Relaxed structures from a DFT study of these cases:
- MoCl5 adsorbed on a full inhibitor layer of bis(dimethylamino)dimethylsilane (bound by SiMe2(NMe2)2 + H* → SiC4H12N* + C2H7N; 2.0 per nm²) on β-Si3N4(0001) with 6.0 OH and 6.0 NH per nm²
- the reaction O-H* + MoCl5 → O-MoCl4* + HCl at a full inhibitor layer of bis(dimethylamino)dimethylsilane (bound by SiMe2(NMe2)2 + H* → SiC4H12N* + C2H7N; 2.0 per nm²) on β-Si3N4(0001) with 6.0 OH and 6.0 NH per nm²
- the reaction O-[C4H12NSi]* + MoCl5 → O-MoCl4* + [C4H12NSi]Cl at a full inhibitor layer of bis(dimethylamino)dimethylsilane (bound by SiMe2(NMe2)2 + H* → SiC4H12N* + C2H7N; 2.0 per nm²) on β-Si3N4(0001) with 6.0 OH and 6.0 NH per nm²
- MoCl5 adsorbed on a full inhibitor layer of bis(dimethylamino)dimethylsilane (bound by SiMe2(NMe2)2 + H* → SiC4H12N* + C2H7N; 2.0 per nm²), less one molecule per cell, on β-Si3N4(0001) with 6.0 OH and 6.0 NH per nm²
- the reaction O-H* + MoCl5 → O-MoCl4* + HCl at a full inhibitor layer of bis(dimethylamino)dimethylsilane (bound by SiMe2(NMe2)2 + H* → SiC4H12N* + C2H7N; 2.0 per nm²), less one molecule per cell, on β-Si3N4(0001) with 6.0 OH and 6.0 NH per nm²
- the reaction O-[C4H12NSi]* + MoCl5 → O-MoCl4* + [C4H12NSi]Cl at a full inhibitor layer of bis(dimethylamino)dimethylsilane (bound by SiMe2(NMe2)2 + H* → SiC4H12N* + C2H7N; 2.0 per nm²), less one molecule per cell, on β-Si3N4(0001) with 6.0 OH and 6.0 NH per nm²

They can include metastable forms and reference structures, such as a clean host or a free molecule. Learned potentials proposed many of the starting structures, and made any amorphous part.

A slab (C12Cl5H69MoN63O9Si48, net moment 1 μB), relaxed in r2SCAN+rVV10 with the first 60 atoms held:
207
Lattice="13.1581 0 0 -6.5791 11.3953 0 0 0 30" pbc="T T F"
H 10.907 0.976 6
H 6.859 1.361 6
H 1.971 1.461 6
H 4.328 4.775 6
H 0.28 5.159 6
H 8.55 5.26 6
H -2.251 8.573 6
H 6.859 8.958 6
H 1.971 9.058 6
H 4.546 1.866 6.36
H -0.657 2.727 6.36
H 9.269 3.005 6.359
H -2.033 5.664 6.36
H 5.922 6.525 6.36
H 2.689 6.803 6.359
H 4.546 9.463 6.36
H -0.657 10.323 6.36
H -3.89 10.602 6.359
N 8.772 0 7.197
Si 10.487 0.212 7.197
Si 7.731 1.379 7.197
Si 1.52 2.207 7.197
N -0.203 2.392 7.197
N 4.609 2.426 7.197
N 8.752 2.779 7.197
N 2.193 3.798 7.197
Si 3.908 4.011 7.197
Si 1.152 5.177 7.197
Si 8.099 6.006 7.197
N -1.97 6.225 7.197
N 6.376 6.191 7.197
N 2.173 6.577 7.197
N -4.386 7.597 7.197
Si -2.672 7.809 7.197
Si 7.731 8.975 7.197
Si 1.52 9.804 7.197
N -0.203 9.989 7.197
N 4.609 10.023 7.197
N -4.406 10.375 7.197
N 4.386 0 8.649
N 10.985 1.02 8.649
N 1.97 1.372 8.649
N 6.783 1.406 8.649
Si 5.059 1.591 8.649
Si -1.152 2.42 8.649
Si 9.251 3.586 8.649
N -2.193 3.799 8.649
N 4.406 4.818 8.649
N 0.203 5.205 8.649
N 8.549 5.171 8.649
Si -1.52 5.389 8.649
Si 5.427 6.218 8.649
Si 2.672 7.384 8.649
N 4.386 7.597 8.649
N -2.173 8.617 8.649
N 1.97 8.969 8.649
N 6.782 9.003 8.649
Si 5.059 9.188 8.649
Si -1.152 10.017 8.649
Si -3.908 11.183 8.649
N 8.771 0 10.118
Si 10.49 0.2 10.101
Si 7.738 1.389 10.102
Si 1.507 2.209 10.094
N -0.22 2.393 10.096
N 4.621 2.413 10.103
N 8.763 2.789 10.097
N 2.191 3.799 10.12
Si 3.911 3.998 10.101
Si 1.159 5.189 10.099
Si 8.086 6.009 10.094
N -1.962 6.21 10.103
N 6.36 6.192 10.097
N 2.186 6.588 10.096
N -4.388 7.598 10.121
Si -2.668 7.797 10.101
Si 7.739 8.988 10.099
Si 1.508 9.806 10.093
N -0.219 9.989 10.097
N 4.62 10.009 10.104
N -4.392 10.386 10.097
N 1.968 1.38 11.535
N 8.55 5.181 11.535
N 1.973 8.978 11.534
N 10.978 1.007 11.555
N 6.802 1.422 11.558
Si 5.082 1.589 11.571
Si -1.159 2.405 11.56
Si 9.247 3.602 11.555
N 4.394 4.808 11.553
N 0.22 5.228 11.552
Si -1.5 5.385 11.568
Si 5.42 6.202 11.562
Si 2.673 7.401 11.554
N -2.178 8.601 11.555
N 6.802 9.025 11.555
Si 5.082 9.186 11.571
Si -1.158 10.002 11.562
Si -3.906 11.201 11.554
N 4.39 -0.001 11.664
N 10.964 3.797 11.666
N 4.39 7.598 11.667
N -0.134 2.417 12.912
N 6.446 6.205 12.918
N -0.133 10.005 12.918
Si 10.482 0.232 13.021
Si 7.718 1.347 13.032
Si 1.546 2.214 12.996
N 4.583 2.463 12.964
N 8.747 2.734 12.968
Si 3.906 4.027 13.02
Si 1.146 5.142 13.019
Si 8.125 6.013 12.997
N -1.999 6.25 12.979
N 2.177 6.527 12.962
Si -2.673 7.825 13.02
Si 7.729 8.942 13.021
Si 1.546 9.812 12.995
N 4.585 10.055 12.981
N -4.401 10.326 12.961
N 2.203 3.793 13.162
N -4.375 7.591 13.16
N 2.203 11.391 13.156
H 9.532 2.638 13.61
H -2.451 5.626 13.646
H 2.963 6.426 13.603
H 4.141 9.425 13.648
H -3.622 10.243 13.611
H 4.244 1.84 13.692
H -0.568 2.798 13.741
H 6 6.552 13.757
H -0.578 10.343 13.761
H 1.832 0.395 14.144
H 8.448 4.201 14.143
H 1.875 7.989 14.125
O 10.954 1.127 14.294
O 2.012 1.342 14.303
O 4.373 4.92 14.294
O 8.63 5.149 14.298
O 0.193 5.155 14.345
H -0.516 5.817 14.285
O -2.196 8.713 14.292
O 2.046 8.938 14.291
H 6.105 9.649 14.318
O 6.8 1.333 14.383
O 6.786 8.957 14.357
H 6.232 2.102 14.545
Si 11.203 1.159 15.926
H 0.323 2.166 15.922
H -0.932 3.401 15.91
Si 4.643 4.839 15.927
H 6.944 5.783 15.937
Si -2.008 8.689 15.936
H 3.248 2.431 16.001
H 5.729 7.055 15.964
H 0.374 9.432 15.979
H 3.321 10.102 15.985
H -0.732 10.8 15.978
H 4.671 8.969 16.18
H 4.522 1.241 16.265
C -0.661 2.424 16.321
N 5.167 3.247 16.347
H 2.196 4.68 16.337
H -4.462 8.745 16.269
H 8.781 0.892 16.371
H 9.26 2.584 16.372
C 5.973 6.062 16.351
H -3.706 6.473 16.397
C -0.583 9.787 16.365
H -3.758 10.357 16.36
N 5.179 10.991 16.436
H 2.772 6.337 16.464
N -1.689 7.071 16.482
C 4.234 9.906 16.549
C 4.152 2.226 16.575
H -2.553 5.163 16.642
H 0.401 7.228 16.573
C -3.606 9.31 16.645
C 9.567 1.582 16.689
C 3.018 5.298 16.708
H 7.128 3.735 16.94
C -2.777 6.205 16.9
H 0.532 0.154 17.045
H 6.737 2.016 16.987
H -0.242 5.634 16.961
H 6.816 9.807 16.96
C -0.417 6.708 17.069
C 6.342 3.018 17.176
C 6.372 10.77 17.224
H -0.57 2.544 17.404
H 6.077 6.155 17.436
H -0.512 9.864 17.452
H 3.877 2.152 17.637
H 3.961 9.739 17.603
H -3.608 9.263 17.737
H 9.611 1.57 17.78
H 3.048 5.216 17.797
H -2.936 6.251 17.987
H -0.375 6.956 18.144
H 6.117 3.089 18.25
H 6.135 10.746 18.299
Cl 2.163 8.212 18.77
Cl 7.095 0.341 19.433
Cl 3.558 10.852 20.017
Cl -0.665 8.831 20.205
Mo 1.456 9.823 20.16
Cl 1.667 9.596 22.37

A slab (C12Cl5H69MoN63O9Si48, net moment 1 μB), relaxed in r2SCAN+rVV10 with the first 60 atoms held:
207
Lattice="13.1581 0 0 -6.5791 11.3953 0 0 0 30" pbc="T T F"
H 10.907 0.976 6
H 6.859 1.361 6
H 1.971 1.461 6
H 4.328 4.775 6
H 0.28 5.159 6
H 8.55 5.26 6
H -2.251 8.573 6
H 6.859 8.958 6
H 1.971 9.058 6
H 4.546 1.866 6.36
H -0.657 2.727 6.36
H 9.269 3.005 6.359
H -2.033 5.664 6.36
H 5.922 6.525 6.36
H 2.689 6.803 6.359
H 4.546 9.463 6.36
H -0.657 10.323 6.36
H -3.89 10.602 6.359
N 8.772 0 7.197
Si 10.487 0.212 7.197
Si 7.731 1.379 7.197
Si 1.52 2.207 7.197
N -0.203 2.392 7.197
N 4.609 2.426 7.197
N 8.752 2.779 7.197
N 2.193 3.798 7.197
Si 3.908 4.011 7.197
Si 1.152 5.177 7.197
Si 8.099 6.006 7.197
N -1.97 6.225 7.197
N 6.376 6.191 7.197
N 2.173 6.577 7.197
N -4.386 7.597 7.197
Si -2.672 7.809 7.197
Si 7.731 8.975 7.197
Si 1.52 9.804 7.197
N -0.203 9.989 7.197
N 4.609 10.023 7.197
N -4.406 10.375 7.197
N 4.386 0 8.649
N 10.985 1.02 8.649
N 1.97 1.372 8.649
N 6.783 1.406 8.649
Si 5.059 1.591 8.649
Si -1.152 2.42 8.649
Si 9.251 3.586 8.649
N -2.193 3.799 8.649
N 4.406 4.818 8.649
N 0.203 5.205 8.649
N 8.549 5.171 8.649
Si -1.52 5.389 8.649
Si 5.427 6.218 8.649
Si 2.672 7.384 8.649
N 4.386 7.597 8.649
N -2.173 8.617 8.649
N 1.97 8.969 8.649
N 6.782 9.003 8.649
Si 5.059 9.188 8.649
Si -1.152 10.017 8.649
Si -3.908 11.183 8.649
N 8.77 0.002 10.12
Si 10.491 0.201 10.104
Si 7.738 1.391 10.097
Si 1.509 2.209 10.096
N -0.218 2.39 10.099
N 4.616 2.411 10.104
N 8.766 2.787 10.093
N 2.192 3.799 10.12
Si 3.911 3.998 10.101
Si 1.159 5.188 10.1
Si 8.087 6.009 10.092
N -1.959 6.209 10.105
N 6.36 6.191 10.096
N 2.185 6.588 10.096
N -4.388 7.599 10.119
Si -2.667 7.796 10.102
Si 7.738 8.988 10.098
Si 1.508 9.808 10.094
N -0.219 9.989 10.098
N 4.617 10.008 10.105
N -4.394 10.387 10.096
N 1.979 1.384 11.538
N 6.797 1.429 11.548
Si 9.253 3.6 11.549
N 8.556 5.178 11.528
N 1.976 8.982 11.535
N 6.799 9.026 11.549
N 10.981 1 11.562
Si 5.077 1.586 11.569
Si -1.155 2.398 11.567
N 4.403 4.801 11.555
N 0.222 5.22 11.554
Si -1.498 5.381 11.57
Si 5.422 6.202 11.562
Si 2.67 7.402 11.553
N -2.177 8.598 11.556
Si 5.079 9.185 11.572
Si -1.158 9.997 11.564
Si -3.909 11.197 11.556
N -2.188 3.792 11.665
N 4.388 7.595 11.669
N -2.191 11.392 11.668
N -0.13 2.392 12.925
N 6.452 6.199 12.913
N -0.134 9.997 12.919
Si 10.482 0.234 13.035
Si 7.725 1.342 13.012
Si 1.55 2.211 13.004
N 4.582 2.452 12.99
N 8.756 2.724 12.951
Si 3.906 4.034 13.024
Si 1.146 5.139 13.021
Si 8.131 6.007 12.99
N -1.991 6.244 12.983
N 2.17 6.526 12.954
Si -2.668 7.82 13.025
Si 7.729 8.93 13.012
Si 1.544 9.812 12.998
N 4.582 10.049 12.992
N -4.404 10.319 12.961
N 2.207 3.792 13.162
N -4.37 7.585 13.151
N 2.202 11.389 13.158
H 4.085 1.829 13.629
H 9.536 2.639 13.599
H -2.449 5.618 13.645
H 2.947 6.454 13.607
H 4.095 9.425 13.637
H -3.619 10.222 13.604
H -0.59 2.674 13.78
H 6.014 6.557 13.751
H -0.582 10.322 13.765
H 8.447 4.193 14.136
H 1.885 0.4 14.153
H 6.003 1.974 14.172
H 1.852 8.012 14.18
H 6.016 9.549 14.202
O 10.943 1.133 14.307
O 2.07 1.349 14.3
O 6.755 1.372 14.327
O 4.389 4.941 14.283
O 8.64 5.139 14.283
H -0.503 5.812 14.304
O -2.2 8.704 14.297
O 6.756 8.928 14.324
O 2.056 8.958 14.302
O 0.21 5.153 14.363
Si 4.377 5.088 15.932
H 2.104 6.102 15.937
H 0.207 9.655 15.883
H -0.984 10.949 15.931
Si 10.858 1.199 15.972
H 8.46 1.893 16.002
H 9.549 3.284 16.045
H 3.376 7.327 15.959
Si -2.088 8.743 15.958
H 0.173 1.44 16.093
H -0.622 3.005 16.096
H 6.867 5.001 16.096
H 6.27 6.653 16.08
H -4.563 8.629 16.117
H -3.565 6.385 16.23
C -0.744 9.959 16.329
H -3.987 10.285 16.264
C 9.4 2.265 16.416
H -2.27 5.197 16.384
C 3.083 6.348 16.353
C -0.693 1.981 16.481
C 6.065 5.645 16.459
C -3.774 9.249 16.55
H 5.071 9.176 16.534
H 5.963 2.846 16.614
N -1.651 7.196 16.581
H 6.15 10.572 16.568
H 4.704 1.605 16.748
H 2.378 2.235 16.675
N 3.988 3.575 16.668
H 1.921 3.939 16.739
N 4.098 11.044 16.679
C -2.644 6.157 16.766
H 2.632 9.536 16.759
H -0.01 5.937 16.921
H 2.01 11.176 16.904
C 5.219 10.173 16.972
C 4.995 2.616 17.061
C 2.653 3.211 17.088
H 0.34 7.666 17.068
C 2.839 10.526 17.18
C -0.408 6.9 17.265
H 2.97 6.457 17.435
H -0.591 10.063 17.404
H 9.289 2.33 17.501
H 6.127 5.688 17.549
H -0.603 2.033 17.569
H -3.839 9.19 17.637
H -2.884 6.016 17.829
H 5.349 10.037 18.054
H 5.115 2.597 18.154
H 2.595 3.139 18.184
H 2.854 10.434 18.275
H -0.556 6.836 18.351
Cl 2.731 0.254 19.191
Cl 6.629 0.354 19.495
Cl -1.874 9.181 19.838
Mo 4.598 0.05 20.437
Cl 4.509 2.353 20.799
Cl -2.107 10.968 22.605

A slab (C12Cl5H69MoN63O9Si48, net moment 1 μB), relaxed in r2SCAN+rVV10 with the first 60 atoms held:
207
Lattice="13.1581 0 0 -6.5791 11.3953 0 0 0 30" pbc="T T F"
H 10.907 0.976 6
H 6.859 1.361 6
H 1.971 1.461 6
H 4.328 4.775 6
H 0.28 5.159 6
H 8.55 5.26 6
H -2.251 8.573 6
H 6.859 8.958 6
H 1.971 9.058 6
H 4.546 1.866 6.36
H -0.657 2.727 6.36
H 9.269 3.005 6.359
H -2.033 5.664 6.36
H 5.922 6.525 6.36
H 2.689 6.803 6.359
H 4.546 9.463 6.36
H -0.657 10.323 6.36
H -3.89 10.602 6.359
N 8.772 0 7.197
Si 10.487 0.212 7.197
Si 7.731 1.379 7.197
Si 1.52 2.207 7.197
N -0.203 2.392 7.197
N 4.609 2.426 7.197
N 8.752 2.779 7.197
N 2.193 3.798 7.197
Si 3.908 4.011 7.197
Si 1.152 5.177 7.197
Si 8.099 6.006 7.197
N -1.97 6.225 7.197
N 6.376 6.191 7.197
N 2.173 6.577 7.197
N -4.386 7.597 7.197
Si -2.672 7.809 7.197
Si 7.731 8.975 7.197
Si 1.52 9.804 7.197
N -0.203 9.989 7.197
N 4.609 10.023 7.197
N -4.406 10.375 7.197
N 4.386 0 8.649
N 10.985 1.02 8.649
N 1.97 1.372 8.649
N 6.783 1.406 8.649
Si 5.059 1.591 8.649
Si -1.152 2.42 8.649
Si 9.251 3.586 8.649
N -2.193 3.799 8.649
N 4.406 4.818 8.649
N 0.203 5.205 8.649
N 8.549 5.171 8.649
Si -1.52 5.389 8.649
Si 5.427 6.218 8.649
Si 2.672 7.384 8.649
N 4.386 7.597 8.649
N -2.173 8.617 8.649
N 1.97 8.969 8.649
N 6.782 9.003 8.649
Si 5.059 9.188 8.649
Si -1.152 10.017 8.649
Si -3.908 11.183 8.649
N 8.771 0 10.117
Si 10.49 0.2 10.1
Si 7.738 1.388 10.103
Si 1.507 2.209 10.094
N -0.22 2.394 10.095
N 4.621 2.413 10.103
N 8.762 2.789 10.098
N 2.191 3.799 10.119
Si 3.911 3.999 10.101
Si 1.159 5.189 10.099
Si 8.086 6.009 10.094
N -1.962 6.21 10.103
N 6.36 6.191 10.097
N 2.187 6.588 10.096
N -4.388 7.598 10.122
Si -2.668 7.797 10.101
Si 7.739 8.988 10.099
Si 1.508 9.806 10.093
N -0.218 9.989 10.097
N 4.621 10.01 10.104
N -4.392 10.386 10.097
N 1.967 1.379 11.535
N 8.549 5.181 11.536
N 1.973 8.978 11.533
N 10.976 1.008 11.553
N 6.803 1.42 11.559
Si 5.083 1.589 11.57
Si -1.16 2.406 11.559
Si 9.245 3.602 11.556
N 4.393 4.809 11.553
N 0.22 5.229 11.551
Si -1.5 5.384 11.568
Si 5.42 6.202 11.562
Si 2.673 7.401 11.554
N -2.178 8.601 11.555
N 6.802 9.025 11.555
Si 5.082 9.187 11.571
Si -1.157 10.001 11.562
Si -3.905 11.201 11.554
N 10.963 3.798 11.666
N 4.39 7.599 11.668
N -2.189 11.394 11.662
N -0.134 2.418 12.91
N 6.445 6.206 12.919
N -0.132 10.004 12.917
Si 10.481 0.234 13.018
Si 7.716 1.35 13.036
Si 1.545 2.214 12.996
N 4.583 2.464 12.957
N 8.745 2.736 12.971
Si 3.905 4.024 13.018
Si 1.146 5.142 13.019
Si 8.124 6.014 12.997
N -1.998 6.25 12.979
N 2.178 6.526 12.962
Si -2.673 7.825 13.019
Si 7.729 8.943 13.02
Si 1.548 9.813 12.994
N 4.586 10.058 12.979
N -4.402 10.327 12.961
N 2.202 3.793 13.161
N -4.374 7.592 13.159
N 2.202 11.393 13.154
H 9.532 2.639 13.61
H -2.455 5.625 13.643
H 2.963 6.427 13.604
H -3.623 10.246 13.612
H 4.287 1.844 13.705
H -0.569 2.798 13.741
H 4.152 9.428 13.652
H 6.002 6.566 13.754
H -0.579 10.338 13.761
H 1.825 0.396 14.147
H 8.452 4.203 14.143
H 1.875 7.991 14.125
O 10.953 1.13 14.29
O 2.004 1.342 14.306
O 4.373 4.911 14.297
O 0.192 5.157 14.344
O 8.632 5.152 14.299
H -0.524 5.811 14.272
O -2.194 8.712 14.292
O 2.048 8.94 14.29
H 6.122 9.658 14.341
O 6.803 1.331 14.39
O 6.79 8.954 14.359
H 6.284 2.12 14.621
Si 11.204 1.147 15.923
H 0.313 2.181 15.926
H 3.362 2.35 15.892
H -0.958 3.399 15.919
Si 4.673 4.815 15.92
H 6.953 5.806 15.926
Si -1.998 8.692 15.933
H 5.71 7.051 15.973
H 0.395 9.397 15.979
H 3.333 10.083 15.985
H -0.687 10.783 15.967
H 4.684 8.954 16.183
H 4.645 1.201 16.275
C -0.674 2.424 16.326
N 5.248 3.221 16.298
C 5.979 6.061 16.349
H -4.449 8.783 16.267
H 8.783 0.86 16.356
H 9.255 2.554 16.394
H 2.245 4.566 16.388
H -3.72 6.5 16.421
C -0.558 9.77 16.359
H -3.723 10.384 16.363
N 5.194 10.979 16.417
C 4.238 2.19 16.52
H 2.764 6.242 16.513
N -1.696 7.07 16.486
C 4.249 9.894 16.546
H -2.584 5.173 16.647
H 0.395 7.216 16.573
C -3.586 9.335 16.647
C 9.565 1.547 16.691
C 3.053 5.211 16.744
C -2.79 6.217 16.911
H 0.544 0.154 17.024
H 7.167 3.762 16.984
H -0.254 5.623 16.956
H 6.835 9.805 16.957
H 6.803 2.038 17.057
C -0.424 6.698 17.068
C 6.382 3.037 17.197
C 6.386 10.77 17.21
H -0.586 2.539 17.409
H 6.089 6.147 17.433
H -0.489 9.851 17.447
H 3.907 2.157 17.568
H 3.981 9.737 17.603
H -3.59 9.285 17.738
H 9.606 1.512 17.782
H 3.11 5.124 17.832
H -2.935 6.262 18.001
H -0.379 6.943 18.145
H 6.098 3.131 18.255
H 6.148 10.756 18.285
Cl 2.176 8.184 18.762
Cl 7.097 0.31 19.437
Cl 3.569 10.826 20.02
Cl -0.648 8.788 20.209
Mo 1.468 9.793 20.155
Cl 1.68 9.564 22.366

A slab (C12H69N63O9Si48), relaxed in r2SCAN+rVV10 with the first 60 atoms held:
201
Lattice="13.1581 0 0 -6.5791 11.3953 0 0 0 25" pbc="T T F"
H 10.907 0.976 6
H 6.859 1.361 6
H 1.971 1.461 6
H 4.328 4.775 6
H 0.28 5.159 6
H 8.55 5.26 6
H -2.251 8.573 6
H 6.859 8.958 6
H 1.971 9.058 6
H 4.546 1.866 6.36
H -0.657 2.727 6.36
H 9.269 3.005 6.359
H -2.033 5.664 6.36
H 5.922 6.525 6.36
H 2.689 6.803 6.359
H 4.546 9.463 6.36
H -0.657 10.323 6.36
H -3.89 10.602 6.359
N 8.772 0 7.197
Si 10.487 0.212 7.197
Si 7.731 1.379 7.197
Si 1.52 2.207 7.197
N -0.203 2.392 7.197
N 4.609 2.426 7.197
N 8.752 2.779 7.197
N 2.193 3.798 7.197
Si 3.908 4.011 7.197
Si 1.152 5.177 7.197
Si 8.099 6.006 7.197
N -1.97 6.225 7.197
N 6.376 6.191 7.197
N 2.173 6.577 7.197
N -4.386 7.597 7.197
Si -2.672 7.809 7.197
Si 7.731 8.975 7.197
Si 1.52 9.804 7.197
N -0.203 9.989 7.197
N 4.609 10.023 7.197
N -4.406 10.375 7.197
N 4.386 0 8.649
N 10.985 1.02 8.649
N 1.97 1.372 8.649
N 6.783 1.406 8.649
Si 5.059 1.591 8.649
Si -1.152 2.42 8.649
Si 9.251 3.586 8.649
N -2.193 3.799 8.649
N 4.406 4.818 8.649
N 0.203 5.205 8.649
N 8.549 5.171 8.649
Si -1.52 5.389 8.649
Si 5.427 6.218 8.649
Si 2.672 7.384 8.649
N 4.386 7.597 8.649
N -2.173 8.617 8.649
N 1.97 8.969 8.649
N 6.782 9.003 8.649
Si 5.059 9.188 8.649
Si -1.152 10.017 8.649
Si -3.908 11.183 8.649
N 8.771 0 10.12
Si 10.49 0.201 10.1
Si 7.738 1.389 10.102
Si 1.506 2.21 10.093
N -0.22 2.394 10.096
N 4.622 2.414 10.103
N 8.765 2.789 10.098
N 2.191 3.798 10.12
Si 3.911 3.999 10.1
Si 1.159 5.188 10.102
Si 8.085 6.008 10.093
N -1.958 6.212 10.103
N 6.36 6.192 10.096
N 2.185 6.588 10.098
N 8.771 7.597 10.12
Si -2.668 7.798 10.1
Si 7.738 8.986 10.102
Si 1.506 9.806 10.093
N -0.219 9.991 10.096
N 4.621 10.011 10.103
N -4.394 10.386 10.098
N 1.966 1.38 11.534
N 8.545 5.178 11.534
N 1.966 8.977 11.534
N 10.973 1.012 11.553
N 6.803 1.425 11.559
Si 5.083 1.591 11.569
Si -1.159 2.407 11.56
Si 9.25 3.604 11.555
N 4.393 4.811 11.552
N 0.224 5.224 11.559
Si -1.496 5.389 11.569
Si 5.419 6.206 11.559
Si 2.671 7.403 11.555
N -2.185 8.609 11.553
N 6.803 9.022 11.559
Si 5.083 9.188 11.569
Si -1.159 10.004 11.56
Si -3.908 11.201 11.555
N 4.388 0.002 11.666
N -2.191 3.8 11.666
N 4.388 7.599 11.666
N -0.134 2.417 12.915
N 6.445 6.216 12.914
N -0.134 10.015 12.915
Si 10.483 0.228 13.015
Si 7.72 1.352 13.033
Si 1.548 2.219 12.993
N 4.583 2.466 12.959
N 8.752 2.737 12.971
Si 3.904 4.026 13.014
Si 1.141 5.151 13.033
Si 8.126 6.018 12.992
N -1.996 6.264 12.959
N 2.173 6.536 12.971
Si -2.675 7.825 13.014
Si 7.72 8.949 13.033
Si 1.548 9.816 12.993
N 4.583 10.062 12.959
N -4.406 10.334 12.971
N 8.781 0 13.158
N 2.201 3.798 13.157
N -4.378 7.597 13.158
H 9.54 2.635 13.608
H 2.962 6.433 13.608
H -3.618 10.232 13.608
H 4.258 1.841 13.691
H -0.571 2.799 13.743
H -2.322 5.639 13.691
H 6.008 6.599 13.742
H 4.258 9.438 13.691
H -0.57 10.399 13.743
H 1.867 0.391 14.108
H 8.444 4.189 14.108
H 1.866 7.987 14.107
O 10.956 1.109 14.3
O 2.027 1.34 14.292
O 4.377 4.908 14.299
O 8.605 5.138 14.292
O -2.202 8.706 14.3
O 2.026 8.936 14.292
O 6.807 1.338 14.388
O 0.228 5.137 14.388
O 6.807 8.935 14.388
H 6.269 2.122 14.59
H -0.311 5.92 14.592
H 6.269 9.719 14.592
Si 11.309 1.005 15.907
H 0.452 1.951 15.916
H 3.375 2.38 15.888
H -0.762 3.221 15.95
Si 4.73 4.807 15.906
H 7.031 5.756 15.917
H -3.207 6.18 15.883
H 5.814 7.023 15.94
Si -1.849 8.604 15.907
H 0.452 9.553 15.909
H 3.372 9.975 15.89
H -0.764 10.82 15.954
H 4.638 1.198 16.219
H -1.949 4.995 16.224
H 4.633 8.791 16.22
C -0.519 2.226 16.332
N 5.286 3.203 16.272
C 6.058 6.031 16.329
N -1.296 6.999 16.273
C -0.518 9.824 16.33
N 5.285 10.795 16.272
H 8.895 0.793 16.423
H 2.313 4.603 16.413
H -4.267 8.405 16.413
C 4.261 2.19 16.494
C -2.324 5.989 16.494
C 4.258 9.784 16.495
H 9.444 2.454 16.599
H 2.869 6.26 16.595
H -3.705 10.06 16.605
C 9.72 1.412 16.786
C 3.139 5.216 16.782
C -3.439 9.014 16.785
H 7.232 3.695 16.906
H 0.649 7.489 16.914
H -5.926 11.284 16.903
H 6.828 1.982 16.996
H 0.245 5.776 16.996
H 6.824 9.572 16.995
C 6.435 2.992 17.143
C -0.149 6.784 17.146
C 6.434 10.582 17.142
H -0.416 2.313 17.417
H 6.157 6.126 17.414
H -0.412 9.906 17.415
H 3.949 2.143 17.549
H -2.641 5.947 17.547
H 3.947 9.738 17.55
H 9.801 1.281 17.869
H 3.213 5.082 17.864
H -3.364 8.873 17.867
H 6.18 3.101 18.209
H -0.408 6.89 18.212
H 6.18 10.694 18.208
